Relaxed crystal structures

Na2NbO2(AsO4) (C2/c), relaxed in r2SCAN:
{"group": "C2/c", "cell": {"a": 14.532, "b": 10.818, "c": 7.3, "beta": 108.59}, "sites": [["Na", "4e", 0, 0.0067, 0.25], ["Na", "4e", 0, 0.4562, 0.25], ["Na", "8f", 0.1414, 0.2108, 0.0615], ["Nb", "8f", 0.2103, 0.4988, 0.6124], ["As", "8f", 0.1281, 0.1886, 0.5471], ["O", "8f", 0.0167, 0.1428, 0.5285], ["O", "8f", 0.0991, 0.419, 0.0577], ["O", "8f", 0.1326, 0.3431, 0.5044], ["O", "8f", 0.1613, 0.1183, 0.3705], ["O", "8f", 0.204, 0.158, 0.7755], ["O", "8f", 0.2389, 0.4494, 0.874]]}

NaGeNbO5 (P21/c), relaxed in r2SCAN:
{"group": "P2_1/c", "cell": {"a": 6.795, "b": 8.911, "c": 7.529, "beta": 115.28}, "sites": [["Na", "4e", 0.2406, 0.4187, 0.2056], ["Nb", "4e", 0.7404, 0.2611, 0.5203], ["Ge", "4e", 0.2459, 0.4366, 0.7478], ["O", "4e", 0.7467, 0.3215, 0.7525], ["O", "4e", 0.4367, 0.3109, 0.9094], ["O", "4e", 0.0459, 0.1806, 0.0816], ["O", "4e", 0.6382, 0.4533, 0.375], ["O", "4e", 0.8482, 0.0493, 0.6137]]}

Na2Nb4O11 (R-3c), relaxed in r2SCAN:
{"group": "R-3c", "cell": {"a": 6.223, "c": 36.668}, "sites": [["Na", "12c", 0, 0, 0.1652], ["Nb", "18e", 0.3624, 0, 0.25], ["Nb", "6b", 0, 0, 0], ["O", "36f", 0.4221, 0.0559, 0.3026], ["O", "18e", 0.7537, 0, 0.25], ["O", "12c", 0, 0, 0.0941]]}

NaNbSiO5 (P21/c), relaxed in r2SCAN:
{"group": "P2_1/c", "cell": {"a": 6.743, "b": 8.644, "c": 7.449, "beta": 115.73}, "sites": [["Na", "4e", 0.2445, 0.4152, 0.1999], ["Nb", "4e", 0.7419, 0.2617, 0.5188], ["Si", "4e", 0.2473, 0.4332, 0.7502], ["O", "4e", 0.7462, 0.3255, 0.7526], ["O", "4e", 0.433, 0.3136, 0.8995], ["O", "4e", 0.0527, 0.1775, 0.0956], ["O", "4e", 0.6494, 0.4591, 0.3687], ["O", "4e", 0.8402, 0.0431, 0.6204]]}

Na2NbSbO6 (R3), relaxed in r2SCAN:
{"group": "R3", "cell": {"a": 5.352, "c": 15.652}, "sites": [["Na", "3a", 0, 0, 0.358], ["Na", "3a", 0, 0, 0.6381], ["Nb", "3a", 0, 0, 0.1539], ["Sb", "3a", 0, 0, 0.8446], ["O", "9b", 0.3198, 0.0521, 0.2391], ["O", "9b", 0.6813, 0.9535, 0.7636]]}

Na2TaNbO6 (R3), relaxed in r2SCAN:
{"group": "R3", "cell": {"a": 5.338, "c": 15.574}, "sites": [["Na", "3a", 0, 0, 0.358], ["Na", "3a", 0, 0, 0.6413], ["Nb", "3a", 0, 0, 0.1505], ["Ta", "3a", 0, 0, 0.8503], ["O", "9b", 0.3225, 0.0528, 0.2395], ["O", "9b", 0.6785, 0.948, 0.7622]]}

NaNbO3 (R-3), relaxed in PBEsol:
{"group": "R-3", "cell": {"a": 5.331, "c": 15.614}, "sites": [["Na", "6c", 0, 0, 0.3587], ["Nb", "6c", 0, 0, 0.1492], ["O", "18f", 0.3219, 0.0538, 0.2386]]}

Na3LiNb4O12 (R-3), relaxed in PBEsol:
{"group": "R-3", "cell": {"a": 10.602, "c": 15.276}, "sites": [["Li", "6c", 0, 0, 0.3645], ["Na", "18f", 0.4996, -0.0017, 0.3578], ["Nb", "6c", 0, 0, 0.1535], ["Nb", "18f", 0.5002, -0.0016, 0.1462], ["O", "18f", 0.8368, 0.9679, 0.2458], ["O", "18f", 0.3448, 0.9797, 0.2369], ["O", "18f", 0.8382, 0.4761, 0.2358], ["O", "18f", 0.338, 0.4822, 0.2403]]}

Na3Nb3MoO12 (R-3), relaxed in r2SCAN:
{"group": "R-3", "cell": {"a": 10.597, "c": 16.015}, "sites": [["Na", "18f", 0.4867, 0.9708, 0.3564], ["Mo", "6c", 0, 0, 0.1397], ["Nb", "18f", 0.4974, 0.9975, 0.1504], ["O", "18f", 0.8439, 0.9759, 0.2259], ["O", "18f", 0.3385, 0.9722, 0.2387], ["O", "18f", 0.8286, 0.4764, 0.2424], ["O", "18f", 0.34, 0.4652, 0.2382]]}

Na2NbSbO6 (R-3), relaxed in r2SCAN:
{"group": "R-3", "cell": {"a": 5.327, "c": 31.421}, "sites": [["Na", "6c", 0, 0, 0.0695], ["Na", "6c", 0, 0, 0.4286], ["Sb", "6c", 0, 0, 0.1697], ["Nb", "6c", 0, 0, 0.3241], ["O", "18f", 0.3231, 0.0451, 0.131], ["O", "18f", 0.6781, 0.9493, 0.369]]}
